Relaxed surfaces of GeZn2Te4 (I-4)

Miller indices refer to the conventional cell with roughly a = 6.0 Å, c = 11.9 Å. A slab's termination, or an adsorbate's site, needn't be the most stable one. Unless it was free, the lattice is the bulk crystal's, which may come from another functional.

A (100) slab (4 Ge, 16 Te and 8 Zn atoms), relaxed in r2SCAN:
28
Lattice="5.9492 0 0 0 11.9846 0 0 0 26.4183" pbc="T T F"
Te 3.853 10.039 7.202
Te 1.931 7.996 7.271
Ge 3.424 5.904 8.534
Zn 5.841 8.932 8.761
Zn 3.209 11.482 9.271
Te 1.459 4.578 9.916
Te 4.561 1.544 10.076
Te 4.374 7.567 10.392
Te 1.3 10.347 10.507
Zn 2.917 3.136 11.555
Zn 0.15 6.052 11.652
Ge 5.87 0.108 11.855
Te 1.362 1.741 13.245
Te 4.594 4.466 13.226
Te 1.613 7.733 13.173
Te 4.33 10.458 13.193
Ge 3.053 6.1 14.564
Zn 2.824 0.06 14.767
Zn 0.057 9.129 14.863
Te 1.675 4.355 15.912
Te 4.55 1.575 16.026
Te 4.363 7.537 16.343
Te 1.516 10.57 16.502
Zn 5.715 5.49 17.147
Zn 3.083 2.94 17.657
Ge 5.499 11.896 17.884
Te 1.043 2.004 19.148
Te 5.07 4.047 19.217

A (001) slab (6 Ge, 24 Te and 12 Zn atoms), relaxed in r2SCAN with the first 24 atoms held:
42
Lattice="5.9492 0 0 0 11.8983 0 0 0 32.2369" pbc="T T F"
Te 4.332 1.412 11.725
Te 1.617 4.537 11.725
Te 4.332 7.361 11.725
Te 1.617 10.487 11.725
Zn 0 2.975 13.122
Zn 0 8.924 13.122
Te 1.563 1.357 14.519
Te 4.386 4.592 14.519
Te 1.563 7.306 14.519
Te 4.386 10.541 14.519
Ge 0 0 16.118
Zn 2.975 2.975 16.118
Ge 0 5.949 16.118
Zn 2.975 8.924 16.118
Te 4.592 1.563 17.718
Te 1.357 4.386 17.718
Te 4.592 7.512 17.718
Te 1.357 10.335 17.718
Zn 2.975 0 19.115
Zn 2.975 5.949 19.115
Te 1.412 1.617 20.512
Te 4.537 4.332 20.512
Te 1.412 7.566 20.512
Te 4.537 10.281 20.512
Zn 2.975 0 8.388
Te 1.29 1.779 8.521
Te 4.472 4.413 8.471
Te 1.478 7.486 8.471
Te 4.659 10.119 8.521
Zn 0 5.949 10.05
Ge 3.063 3.103 10.117
Ge 2.887 8.796 10.118
Zn 0 0 10.166
Zn 5.837 0.173 22.107
Zn 0.113 5.775 22.107
Ge 2.975 8.924 22.075
Ge 2.975 2.975 22.19
Te 4.197 7.201 23.714
Te 1.753 10.647 23.713
Te 4.373 1.502 23.773
Te 1.577 4.447 23.773
Zn 5.948 8.925 23.831

A (103) slab (4 Ge, 16 Te and 8 Zn atoms), relaxed in r2SCAN with the first 12 atoms held:
28
Lattice="5.9492 0 0 -2.9746 10.749 0 0 0 26.75" pbc="T T F"
Zn 2.975 4.212 10.872
Te 1.357 6.275 11.413
Zn 2.975 8.351 11.702
Te 1.412 10.473 11.96
Ge 0 1.742 12.531
Te 4.592 3.931 12.987
Te -1.412 7.788 13.763
Zn 0 10.022 14.189
Te 1.357 1.336 14.73
Zn 2.975 3.412 15.018
Te 1.412 5.534 15.276
Ge 2.975 7.552 15.847
Te 1.372 7.037 7.086
Te 4.377 0.62 7.547
Zn 2.472 9.152 8.1
Te 4.35 4.648 8.655
Zn -0.358 2.362 8.83
Ge -0.007 6.669 9.167
Te -1.345 8.886 9.707
Te 1.617 1.939 10.48
Te 1.691 9.807 16.308
Te 4.538 2.817 17.103
Zn 0.018 5.148 17.499
Zn -0.276 9.348 17.855
Te -1.644 7.157 18.115
Ge 2.568 2.698 18.716
Te 1.622 0.466 19.286
Te 1.383 4.627 19.733

A (112) slab (4 Ge, 16 Te and 8 Zn atoms), relaxed in r2SCAN with the first 14 atoms held:
28
Lattice="7.3215 0 0 0 8.4134 0 0 0 25.6267" pbc="T T F"
Te 1.262 2.065 10.573
Te 5.027 4.352 10.777
Te 1.095 6.349 10.811
Te 4.983 8.268 10.84
Ge 2.487 0 11.611
Zn 6.148 2.103 11.611
Zn 2.487 4.207 11.611
Te 6.167 6.272 14.016
Te 2.61 0.145 14.22
Te 5.999 2.142 14.254
Te 2.566 4.061 14.283
Zn 0.07 0 15.054
Ge 0.07 4.207 15.054
Zn 3.731 6.31 15.054
Te 3.924 2.409 7.086
Te 3.923 6.579 7.17
Te 0.252 4.51 7.326
Te 0.442 0.663 7.973
Ge 5.122 4.426 8.12
Zn 5.089 0.369 8.222
Zn 1.477 6.641 8.224
Te 3.775 1.815 17.547
Te 0.183 4.264 17.702
Te 3.582 6.276 17.712
Te 0.069 8.09 17.697
Zn 4.905 4.09 17.816
Zn 1.229 1.909 17.865
Ge 5 8.25 18.975
